Relaxed structures: Pmmn Ag3Sn(100) on R-3 CaSnF6(01-12)

1 cell of Ag3Sn(100) on 1 of CaSnF6(01-12), with [001] along [2-1-10]; the film is strained by +0.2% and −2.2% in the plane and +1.4% along its normal. The learned potential PET-MAD placed the film on the substrate, for up to three pairs of terminations. DFT then relaxed up to 6 Å on each side of the interface, with the rest of the substrate held and the rest of the film rigid, and the same atoms of each slab alone.

The interface (15 Ag, 5 Ca, 30 F and 10 Sn atoms), relaxed in r2SCAN+rVV10:
60
Lattice="5.1763 0 0 0 5.8886 0 0 0 44.8" pbc="T T F"
F 3.514 5.85 6.929
F 1.763 3.859 8.046
F 1.031 0.696 8.11
Sn 2.648 5.557 8.617
Ca 0.065 2.577 8.733
F 4.184 4.454 9.238
F 3.439 1.381 9.273
F 1.885 5.275 10.427
F 0.814 2.3 10.784
F 4.377 0.304 11.967
F 3.591 3.021 11.975
Sn 0 2.008 12.56
Ca 2.588 4.952 12.56
F 1.595 0.998 13.149
F 0.801 3.715 13.155
F 4.382 1.703 14.345
F 3.382 4.588 14.637
F 1.787 2.576 15.827
F 0.993 5.292 15.833
Ca 0 1.338 16.422
Sn 2.588 4.283 16.422
F 3.389 0.101 17.018
F 4.183 3.274 17.012
F 1.794 3.978 18.208
F 0.794 0.974 18.5
F 3.581 1.678 19.695
F 4.375 4.851 19.69
Sn 0 0.669 20.285
Ca 2.588 3.614 20.285
F 1.597 5.548 20.849
F 0.807 2.366 20.876
F 4.434 0.352 22.089
F 3.381 3.22 22.346
F 1.83 1.196 23.546
F 1.049 3.976 23.581
Sn 2.629 2.912 24.141
Ca 0.045 5.88 24.157
F 4.261 1.928 24.672
F 3.451 4.629 24.714
F 1.818 2.608 25.88
Sn 5.173 5.483 27.892
Ag 2.604 1.03 28.012
Ag 5.098 2.539 27.994
Ag 2.608 4.042 28.03
Ag 4.322 1.041 30.399
Sn 1.748 2.535 30.41
Ag 4.324 4.034 30.402
Ag 1.733 5.483 30.412
Ag 2.623 1.07 32.837
Ag 5.152 2.536 32.838
Ag 2.618 4.002 32.839
Sn 0.015 5.48 32.838
Ag 4.324 1.03 35.276
Sn 1.746 2.538 35.251
Ag 4.324 4.045 35.277
Ag 1.723 5.482 35.267
Ag 2.601 1.056 37.641
Ag 2.596 4.021 37.641
Ag 5.148 2.538 37.673
Sn 5.157 5.484 37.899

The strained slab of Pmmn Ag3Sn(100) alone (15 Ag and 5 Sn atoms), relaxed in r2SCAN+rVV10:
20
Lattice="5.1763 0 0 0 5.8886 0 0 0 24" pbc="T T F"
Sn 5.161 5.479 7.027
Ag 5.134 2.535 7.138
Ag 2.587 1.053 7.156
Ag 2.588 4.016 7.156
Ag 4.308 1.035 9.562
Sn 1.729 2.534 9.564
Ag 4.307 4.033 9.564
Ag 1.724 5.478 9.568
Ag 2.608 1.067 12.002
Ag 5.137 2.533 12.003
Ag 2.603 3.999 12.003
Sn 0 5.477 12.003
Ag 4.309 1.027 14.441
Sn 1.731 2.535 14.415
Ag 4.309 4.042 14.441
Ag 1.708 5.479 14.432
Ag 2.586 1.053 16.806
Ag 5.133 2.535 16.837
Ag 2.582 4.018 16.806
Sn 5.142 5.481 17.064
